Relaxed structures from a DFT study of interstitial O near the interface of amorphous Al2O3 on amorphous InGaZnO4

They can include metastable forms and reference structures, such as a clean host or a free molecule. Learned potentials proposed many of the starting structures, and made any amorphous part.

A periodic cell (Al104Ga40In40O317Zn40, charge +2), relaxed in HSE06:
541
Lattice="11 11 0 -11 11 0 0 0 25.6374" pbc="T T T"
O -3.42 9.454 0.204
O 0.271 9.888 0.196
Ga -2.7 3.751 0.328
O 7.569 9.454 0.256
Ga -2.684 14.746 0.263
O 0.255 20.91 0.258
In 2.59 3.936 0.478
In 2.587 14.941 0.487
O -5.303 7.199 0.629
Zn -4.065 11.232 0.619
Zn 6.913 11.233 0.596
Zn 3.54 11.58 0.647
O 5.672 7.198 0.669
Zn -7.459 11.538 0.651
Ga -5.292 5.322 1.048
In -7.422 7.499 1.043
In -1.59 9.052 1.028
O -1.999 16.32 1.03
O -2.033 5.329 1.11
In -0.059 6.129 1.147
In 3.547 7.461 1.105
O 1.388 7.704 1.141
Ga -5.31 16.303 1.065
O 1.389 18.693 1.106
In -1.595 20.056 1.061
O -5.171 14.233 1.156
O 5.896 14.216 1.162
In -0.035 17.114 1.158
O 3.838 5.364 1.318
O 3.855 16.374 1.286
O -1.914 2.677 1.642
Zn 0.006 2.912 1.636
O -7.666 9.812 1.578
O 3.335 9.847 1.576
O -7.935 13.2 1.634
O -1.924 13.678 1.581
Zn -0.018 13.859 1.588
O 0.395 0.977 1.748
O 0.408 11.931 1.684
O 3.049 13.198 1.665
Zn -9.536 9.604 1.821
Zn 1.452 9.648 1.792
O 0.906 4.525 2.221
O 0.938 15.415 2.197
O -5.173 11.288 2.299
O 5.904 11.304 2.333
O -2.194 10.564 2.41
Ga -5.212 13.112 2.542
O -1.382 18.509 2.524
O -1.268 7.556 2.554
O 8.858 10.505 2.589
Ga 5.919 13.122 2.562
O -4.606 5.58 2.835
O -4.626 16.587 2.868
Zn -2.581 16.764 2.867
Zn -2.523 5.82 2.971
O -6.722 7.676 3.049
Ga -0.644 11.295 3.026
O 4.245 7.696 3.146
Ga 10.429 11.279 3.117
In 4.397 9.839 3.324
Ga -8.16 13.014 3.432
O 0.464 9.775 3.501
In -6.77 9.854 3.462
Ga 2.924 13.079 3.463
Zn -2.163 13.89 3.488
O 0.427 20.683 3.493
Zn -2.057 2.846 3.556
O 1.047 17.688 3.668
O -3.856 13.069 3.793
O 4.679 13.736 3.819
O 1.132 6.769 3.864
O 7.227 13.082 3.896
O -6.405 13.66 3.876
Zn 4.961 15.749 3.926
Ga -0.272 18.932 3.939
Ga 1.383 4.9 4
Ga -0.189 8.032 3.994
In -3.675 10.895 4.012
Zn -6.013 15.661 3.965
Ga 1.344 15.841 3.964
In 7.444 10.876 4.149
In -4.963 7.335 4.229
O -8.099 11.349 4.155
O -1.725 15.603 4.197
Zn 2.862 18.095 4.235
O 1.627 3.008 4.333
O -1.644 4.543 4.288
O 6.101 9.333 4.32
O 3.157 11.392 4.257
In 6.016 7.284 4.386
O -5.009 9.38 4.382
O -0.889 12.507 4.368
Zn 2.93 7.184 4.486
O 1.703 13.95 4.48
O -0.877 1.359 4.573
O 3.229 5.182 4.625
O 3.192 16.17 4.561
O -3.056 6.914 4.921
Zn -9.388 10.146 5.028
Zn 1.607 10.318 5.045
O -8.026 8.803 5.104
O 2.973 8.969 5.316
O -2.296 10.024 5.333
O -3.186 17.875 5.258
Ga 5.852 13.53 5.391
Ga -5.249 13.405 5.476
O -4.833 15.217 5.527
O 6.228 15.307 5.476
Zn 0.163 2.91 5.671
O 6.176 11.75 5.745
O -0.427 19.128 5.719
O -0.315 8.176 5.831
Zn 0.022 14.033 5.754
O 0.825 15.909 5.829
O 0.873 4.866 5.928
In -2.734 5.04 5.945
O 8.467 10.19 5.915
O -4.379 11.867 5.911
Zn 4.151 11.45 5.969
In -2.709 15.88 5.997
O -5.871 6.855 6.085
O 4.918 6.889 6.186
In -1.466 11.641 6.276
In 2.83 4.034 6.417
In 2.711 14.952 6.362
In -2.371 8.256 6.495
O 4.178 13.338 6.465
O 0.508 10.815 6.563
O -6.806 13.332 6.6
Zn 0.245 6.478 6.718
In 9.903 11.482 6.693
O -1.698 13.769 6.669
Zn 0.295 17.544 6.702
O -10.117 10.675 6.752
In -2.297 19.144 6.762
In -7.096 8.268 6.895
O -1.215 2.575 7.078
In 3.81 8.337 7.127
Zn -8.19 11.91 7.073
O 1.547 2.5 7.184
O -1.648 6.346 7.34
O -6.807 10.36 7.271
Zn -5.356 5.428 7.36
O 4.608 10.323 7.423
O 1.243 13.707 7.366
Zn -5.366 16.439 7.36
O -1.53 17.175 7.389
O 1.688 7.596 7.64
Ga 0.724 9.242 7.61
In -4.605 10.821 7.647
In 6.747 10.771 7.554
O 1.812 18.625 7.561
O -3.55 4.415 7.767
O -3.913 8.828 7.768
O -3.667 15.48 7.859
O 4.019 15.471 7.885
Ga 0.878 20.216 7.919
O 7.114 8.781 8.028
O 4.029 4.478 8.09
O -2.503 11.451 8.089
Zn 1.554 11.965 8.235
O 8.591 11.431 8.383
O 6.182 12.794 8.447
Ga 4.542 13.723 8.37
In -2.915 13.572 8.459
In 8.153 13.584 8.548
O -0.805 19.807 8.509
O 2.081 10.15 8.573
Ga -6.546 13.656 8.572
O -0.804 9.089 8.67
O -4.882 12.836 8.676
In 0.283 3.02 8.797
Zn -2.493 5.564 8.998
O -6.772 8.277 9
Zn -2.509 16.546 9.016
O -7.626 12.108 9.085
O 3.987 8.48 9.24
Ga -7.087 10.167 9.165
Ga 3.851 10.485 9.187
In 0.252 14.28 9.159
O -4.995 6.124 9.262
O 5.825 6.249 9.273
O -8.992 9.713 9.344
O 3.432 12.453 9.283
O 0.015 1.076 9.492
Zn 2.225 7.438 9.541
O 0.093 12.257 9.536
O -1.502 3.872 9.636
In -4.658 8.162 9.62
O -1.647 14.81 9.642
Zn 2.32 18.51 9.556
In 6.118 8.257 9.749
O -5.269 10.324 9.761
In -1.413 10.955 9.868
O 1.667 3.911 10.032
O 1.939 14.898 10.027
O 5.529 10.476 10.119
Zn -9.282 11.487 10.081
Ga -0.929 18.836 10.11
Ga 4.685 5.203 10.229
O -2.64 7.104 10.23
Ga -0.979 7.95 10.159
O 4.852 14.433 10.231
O -2.588 18 10.28
O 0.511 6.946 10.439
In 9.448 11.174 10.443
O -6.493 14.364 10.393
Ga 4.861 16.274 10.413
O 0.591 17.844 10.403
Zn 6.065 12.46 10.484
Zn -4.755 12.126 10.561
O -2.821 12.418 10.554
O 8.009 12.705 10.628
O 3.22 6.318 10.771
O 3.321 17.367 10.779
Ga 3.179 13.779 10.925
Ga 2.85 3.014 11.205
O -1.208 9.423 11.303
O 2.333 10.94 11.28
O -1.186 20.32 11.269
In 1.142 5.293 11.625
In 1.493 16.257 11.625
In -1.831 3.02 11.716
O -8.808 12.386 11.687
In -1.845 13.772 11.759
O -7.594 9.325 11.857
O 2.349 12.226 11.877
O 5.479 5.731 12.007
Zn -3.426 6.369 12.004
Ga -6.725 7.5 12.014
O 5.694 8.432 11.988
O -5.081 8.48 11.997
O 3.124 10.022 12.017
Zn -3.341 17.225 11.953
O -5.494 5.926 12.075
Ga 4.306 7.158 12.052
O -0.028 14.682 12.087
Zn 5.169 10.427 12.202
O -5.662 12.165 12.236
O 5.222 12.367 12.227
O -0.019 3.622 12.303
Zn -6.008 10.303 12.447
O 3.072 14.961 12.372
O -2.849 15.471 12.426
O -0.9 0.982 12.5
O -2.852 4.628 12.457
O 2.791 4.219 12.574
O -0.843 12.13 12.844
Ga 0.906 1.205 12.973
Ga -1.216 8.988 13.092
Ga -1.198 19.883 13.068
O -2.685 7.8 13.23
Ga 0.941 12.279 13.171
O -2.765 18.787 13.16
Ga -8.729 9.068 13.309
O 3.283 7.607 13.431
Zn 4.375 15.814 13.443
O 0.538 19.2 13.393
Zn 4.382 4.654 13.457
O 0.514 8.289 13.46
Ga 2.184 9.188 13.485
O 3.248 18.3 13.502
O 0.477 5.623 13.611
O 0.787 16.509 13.644
Ga -4.985 12.937 13.718
Ga 5.963 13.068 13.706
O 7.833 13.192 13.739
Ga 6.638 8.447 13.764
Ga -4.296 8.452 13.813
O -3.143 13.164 13.814
Al 0.01 14.974 13.847
O -9.512 10.7 13.874
O 6.25 10.216 14.011
Al 0.068 3.976 14.109
Al -3.221 4.097 14.095
O -4.736 10.199 14.116
O 1.413 10.787 14.09
O -5.081 14.738 14.05
O 5.936 14.858 14.086
Al -3.227 15.041 14.089
O 0.854 2.383 14.334
O 1.057 13.656 14.332
O 9.515 9.947 14.529
O -1.519 9.932 14.611
Al 0.682 17.914 14.624
Al 0.577 6.96 14.659
In 9.305 12.064 14.763
O -1.491 14.916 14.816
O -1.57 3.791 14.873
In -1.68 12.028 14.851
O -3.555 16.582 15.017
O -3.508 5.608 15.067
O -7.899 9.21 15.073
O -5.263 7.606 15.234
O 5.725 7.632 15.214
O 3.056 9.249 15.191
O 4.14 5.716 15.252
Al -7.348 7.494 15.324
Al 3.638 7.532 15.324
O 4.141 16.685 15.333
O -5.649 12.428 15.403
O 5.327 12.463 15.375
O -0.81 18.2 15.507
O 1.985 6.75 15.641
Al -9.065 10.415 15.628
Al 6.171 10.93 15.64
O -0.812 7.231 15.678
Al -4.795 10.915 15.73
O 3.097 3.385 15.771
Al -5.159 5.673 15.823
Al 1.923 10.455 15.81
Al -5.178 16.715 15.831
O 1.982 17.765 15.759
O 3.079 14.414 15.868
O 0.712 4.249 15.967
Al 2.462 5.035 16.035
Al -2.362 17.473 16.03
Al -1.151 19.948 15.974
Al 1.405 2.496 16.055
Al -2.386 6.502 16.138
Al -1.19 8.977 16.078
Al 1.398 13.558 16.123
Al 2.49 16.061 16.138
O 7.816 11.305 16.189
O 8.214 8.245 16.327
O -3.152 11.28 16.269
O -8.759 11.978 16.282
O -2.83 8.266 16.391
O 2.249 12.043 16.36
O -0.462 12.905 16.383
Al -6.386 13.756 16.406
Al 4.596 13.756 16.44
O 0.711 15.279 16.402
O 0.457 20.636 16.36
O -0.5 1.854 16.471
O 0.417 9.684 16.457
Al -1.241 3.527 16.684
Al -1.134 14.6 16.669
O -5.474 9.743 16.825
O 5.521 9.747 16.771
O -5.267 15.128 16.777
O 5.741 15.102 16.799
Al 6.544 8.242 16.929
Al -4.51 8.207 16.96
O -2.079 5.113 17.223
O -2.931 13.799 17.196
O -2.084 16.14 17.178
O -7.021 7.667 17.294
O 3.929 7.655 17.273
O 8.053 13.788 17.254
O -4.343 17.42 17.342
O -4.32 6.383 17.37
Al -3.711 15.306 17.611
Al -3.733 4.307 17.651
O -8.283 10.152 17.674
O 2.699 10.165 17.705
O 2.496 5.21 17.808
Al 4.173 9.305 17.83
Al 7.891 12.12 17.763
Al -3.089 12.162 17.799
Al -6.821 9.312 17.862
O -6.713 12.937 17.918
O 2.603 16.232 17.898
O 1.536 2.579 18.017
O 4.297 12.933 17.953
Al -8.371 12.041 18.127
O 1.518 13.558 18.141
Al 0.974 20.569 18.081
Al 0.949 9.578 18.162
Al 2.626 12.076 18.192
Al 2.72 6.861 18.333
Al 2.762 17.893 18.359
O -0.673 3.5 18.48
O -0.733 14.493 18.526
Al 1.129 15.341 18.509
Al -0.117 1.772 18.619
Al 1.158 4.29 18.641
O 1.363 7.929 18.566
O -0.815 9.085 18.64
O 6.48 11.517 18.64
O 1.388 18.944 18.572
O -0.794 20.086 18.593
O -4.273 8.482 18.738
O 6.749 8.506 18.701
O -4.515 11.546 18.651
O 9.319 11.793 18.741
O -10.128 11.205 18.811
O -1.664 11.829 18.778
Al -0.107 12.818 18.771
O 0.122 5.729 18.902
O 0.858 11.206 18.896
O 0.092 16.756 18.851
Al -3.797 17.785 19.136
Al -1.541 5.032 19.211
Al -3.797 6.776 19.168
Al -1.546 16.046 19.224
O -2.058 6.813 19.32
Al -0.312 7.42 19.294
O -3.543 15.741 19.316
O -2.066 17.829 19.338
Al -0.306 18.434 19.282
O -3.545 4.732 19.35
Al -5.894 12.51 19.466
Al 5.124 12.5 19.484
O 4.541 9.334 19.617
O -6.453 9.355 19.637
Al -1.52 10.318 19.687
Al 9.476 10.293 19.659
Al -4.626 9.971 19.801
Al 6.376 9.961 19.791
O 3.455 6.724 19.935
O -7.663 11.877 19.869
O 3.343 11.877 19.905
O 3.481 17.765 19.967
O 1.889 4.228 20.334
O 5.945 6.389 20.333
O 1.848 15.287 20.311
O 0.455 1.92 20.418
O -5.042 6.386 20.376
O -5.026 13.809 20.444
O -3.016 10.19 20.515
O 7.988 10.166 20.508
O 0.438 12.908 20.534
O 5.99 13.791 20.465
Al 4.839 7.757 20.735
Al -10.036 11.204 20.706
Al -6.143 7.772 20.753
O -8.95 9.765 20.847
Al 0.966 11.185 20.772
Al -4.851 15.627 20.778
Al 6.147 15.616 20.798
O -1.231 4.693 20.941
O 2.059 9.738 20.857
Al -7.258 10.464 20.947
Al 3.752 10.455 20.944
O 5.571 11.341 20.879
O -5.437 11.361 20.883
O 0.101 7.455 21.015
O -1.224 15.711 20.951
Al 2.944 16.481 21.041
O 0.11 18.468 21.006
Al 2.95 5.465 21.054
O -0.574 10.376 21.124
O -0.568 21.389 21.088
O 6.19 8.779 21.447
Al 1.297 2.989 21.469
O -4.796 8.793 21.462
Al 1.32 14.051 21.457
O 4.38 4.579 21.637
O 4.366 15.566 21.635
Al 0.056 5.763 21.808
Al 1.658 8.149 21.776
Al -4.41 12.67 21.799
Al 6.605 12.653 21.822
Al 0.072 16.781 21.818
Al 1.662 19.178 21.768
O 3.611 8.221 22.011
O -7.381 8.287 22.003
O 1.824 6.259 22.15
Al -3.407 9.625 22.139
Al 7.585 9.61 22.13
O -2.749 13.349 22.227
O 1.845 17.305 22.156
O -3.815 4.845 22.307
O 8.268 13.342 22.261
O -3.817 15.864 22.294
Al -2.129 4.196 22.393
Al -2.137 15.201 22.382
O -10.013 11.493 22.519
O -8.311 13.461 22.498
O 2.688 13.451 22.491
O 0.433 3.961 22.634
O 1.005 11.413 22.578
O 0.482 15.019 22.637
O 3.864 10.925 22.75
O -7.144 10.947 22.751
Al -0.399 10.212 22.896
Al -6.856 14.367 22.905
Al 4.141 14.359 22.91
Al -0.396 21.25 22.868
O -1.949 9.062 22.999
O 9.052 9.079 22.99
O -4 11.116 23.008
O 6.982 11.095 23.003
O -1.214 5.918 23.088
O -5.395 13.393 23.117
O 5.611 13.393 23.126
O -1.209 16.943 23.093
O 0.754 8.811 23.277
Al -8.544 11.858 23.299
Al 2.473 11.854 23.301
O 0.762 19.873 23.274
O 5.038 6.448 23.626
O -5.966 6.468 23.596
Al -6.857 7.932 23.623
Al 4.145 7.907 23.643
Al -4.425 5.761 23.699
Al -5.653 10.85 23.712
Al 5.345 10.826 23.718
Al -4.414 16.763 23.706
Al -1.717 7.445 23.753
Al -2.316 12.707 23.836
Al -1.72 18.465 23.761
Al 8.722 12.737 23.874
O -1.684 3.542 24.221
O -3.414 7.153 24.183
O -5.637 9.145 24.232
O -1.024 11.519 24.177
O 10.001 11.534 24.191
O -1.679 14.532 24.169
O -3.418 18.167 24.203
Al 0.103 3.924 24.328
O 5.362 9.129 24.25
Al 0.104 14.932 24.315
O -6.937 14.481 24.671
O 4.063 14.458 24.684
O 2.835 8.027 24.788
O 2.828 19.058 24.759
Al 1.049 8.368 25.006
O -8.874 11.53 24.956
O 2.151 11.538 24.959
Al -5.287 13.647 25.006
Al 5.729 13.65 25.006
Al 1.034 19.396 25.002
O -4.307 4.613 25.092
O -4.299 15.618 25.098
O 1.005 5.12 25.228
O -0.732 7.632 25.228
Al -4.446 8.219 25.165
Al 6.545 8.21 25.203
O -5.808 11.816 25.21
O 5.199 11.809 25.212
O 7.516 12.95 25.177
O -3.502 12.963 25.154
O 1.006 16.115 25.237
O -0.731 18.666 25.227
O 0.576 13.56 25.308
O 0.575 2.572 25.355
Al 0.43 0.741 25.509
Al 0.432 11.73 25.456
